Relaxed crystal structures

Rb2Pd3S4 (Fddd), relaxed in HSE06:
{"group": "Fddd", "origin": 2, "cell": {"a": 6.17, "b": 10.847, "c": 27.429}, "sites": [["Rb", "16g", 0.125, 0.125, 0.5454], ["Pd", "8a", 0.125, 0.125, 0.125], ["Pd", "16g", 0.125, 0.125, 0.3744], ["S", "32h", 0.1208, 0.2908, 0.0698]]}

PdGeS3 (C2/m), relaxed in HSE06:
{"group": "C2/m", "cell": {"a": 15.937, "b": 3.465, "c": 9.82, "beta": 102.11}, "sites": [["Pd", "4i", 0.0963, 0, 0.9458], ["Ge", "4i", 0.0847, 0.5, 0.2682], ["S", "4i", 0.0583, 0.5, 0.7858], ["S", "4i", 0.1551, 0.5, 0.0945], ["S", "4i", 0.1294, 0, 0.4073]]}

PdS2 (Pbca), relaxed in HSE06:
{"group": "Pbca", "cell": {"a": 5.436, "b": 5.528, "c": 8.822}, "sites": [["Pd", "4a", 0, 0, 0], ["S", "8c", 0.1043, 0.1103, 0.4291]]}

BePdS2 (P42/mmc), relaxed in HSE06:
{"group": "P4_2/mmc", "cell": {"a": 3.487, "c": 10.842}, "sites": [["Pd", "2a", 0, 0, 0], ["Be", "2f", 0.5, 0.5, 0.25], ["S", "4i", 0, 0.5, 0.1428]]}

PdGeS3 (Pmma), relaxed in HSE06:
{"group": "Pmma", "cell": {"a": 7.478, "b": 3.466, "c": 10.724}, "sites": [["Pd", "2a", 0, 0, 0], ["Ge", "2f", 0.25, 0.5, 0.2467], ["S", "4j", -0.0108, 0.5, 0.1449], ["S", "2e", 0.25, 0, 0.3774]]}

PdSiS3 (Pmma), relaxed in HSE06:
{"group": "Pmma", "cell": {"a": 7.328, "b": 3.407, "c": 10.378}, "sites": [["Pd", "2a", 0, 0, 0], ["Si", "2f", 0.25, 0.5, 0.2513], ["S", "4j", -0.0056, 0.5, 0.1522], ["S", "2e", 0.25, 0, 0.3785]]}

PdPt2S6 (P21/c), relaxed in HSE06:
{"group": "P2_1/c", "cell": {"a": 4.724, "b": 5.423, "c": 16.542, "beta": 104.21}, "sites": [["Pd", "2a", 0, 0, 0], ["Pt", "4e", 0.0009, 0, 0.3334], ["S", "4e", 0.1376, 0.6037, 0.0472], ["S", "4e", 0.1388, 0.6068, 0.38], ["S", "4e", 0.1359, 0.6058, 0.7133]]}

PdGeS3 (Cmmm), relaxed in r2SCAN:
{"group": "Cmmm", "cell": {"a": 7.475, "b": 7.029, "c": 8.279}, "sites": [["Pd", "4e", 0.25, 0.25, 0], ["Ge", "4k", 0, 0, 0.3231], ["S", "8o", 0.2607, 0, 0.1871], ["S", "4j", 0, 0.2399, 0.5]]}

Be3PdS4 (P42/mmc), relaxed in r2SCAN:
{"group": "P4_2/mmc", "cell": {"a": 3.467, "c": 20.626}, "sites": [["Pd", "2a", 0, 0, 0], ["Be", "2e", 0, 0, 0.25], ["Be", "4h", 0.5, 0.5, 0.1325], ["S", "4i", 0, 0.5, 0.0759], ["S", "4i", 0, 0.5, 0.3087]]}

Be3PdS4 (P42/mmc), relaxed in HSE06:
{"group": "P4_2/mmc", "cell": {"a": 3.46, "c": 20.55}, "sites": [["Pd", "2a", 0, 0, 0], ["Be", "2e", 0, 0, 0.25], ["Be", "4h", 0.5, 0.5, 0.1326], ["S", "4i", 0, 0.5, 0.0757], ["S", "4i", 0, 0.5, 0.3087]]}

Be2PdS3 (P42/mmc), relaxed in HSE06:
{"group": "P4_2/mmc", "cell": {"a": 3.47, "c": 15.689}, "sites": [["Pd", "2c", 0, 0.5, 0], ["Be", "4i", 0, 0.5, 0.3267], ["S", "4g", 0, 0, 0.0989], ["S", "2f", 0.5, 0.5, 0.25]]}

Rb2PtS2 (Immm), relaxed in HSE06:
{"group": "Immm", "cell": {"a": 9.923, "b": 7.355, "c": 3.644}, "sites": [["Pt", "2a", 0, 0, 0], ["S", "4h", 0, 0.2065, 0.5], ["Rb", "4f", 0.1911, 0.5, 0]]}

RbAuS (Cmcm), relaxed in HSE06:
{"group": "Cmcm", "cell": {"a": 6.707, "b": 8.155, "c": 6.968}, "sites": [["Au", "4a", 0, 0, 0], ["S", "4c", 0, 0.1871, 0.25], ["Rb", "4c", 0, 0.6245, 0.25]]}

Be2PdS3 (P-4m2), relaxed in HSE06:
{"group": "P-4m2", "cell": {"a": 3.464, "c": 15.757}, "sites": [["Pd", "2g", 0, 0.5, 0.097], ["Be", "2g", 0, 0.5, 0.7295], ["Be", "2g", 0, 0.5, 0.4236], ["S", "1a", 0, 0, 0], ["S", "1d", 0, 0, 0.5], ["S", "2e", 0, 0, 0.1963], ["S", "2f", 0.5, 0.5, 0.3471]]}

Be2PdS3 (P-4m2), relaxed in HSE06:
{"group": "P-4m2", "cell": {"a": 3.461, "c": 31.571}, "sites": [["Pd", "2g", 0, 0.5, 0.0488], ["Pd", "2g", 0, 0.5, 0.8539], ["Be", "2g", 0, 0.5, 0.2327], ["Be", "2g", 0, 0.5, 0.6909], ["Be", "2g", 0, 0.5, 0.3855], ["Be", "2g", 0, 0.5, 0.5382], ["S", "1a", 0, 0, 0], ["S", "1d", 0, 0, 0.5], ["S", "2e", 0, 0, 0.0976], ["S", "2e", 0, 0, 0.1957], ["S", "2e", 0, 0, 0.3473], ["S", "2f", 0.5, 0.5, 0.2709], ["S", "2f", 0.5, 0.5, 0.4237]]}
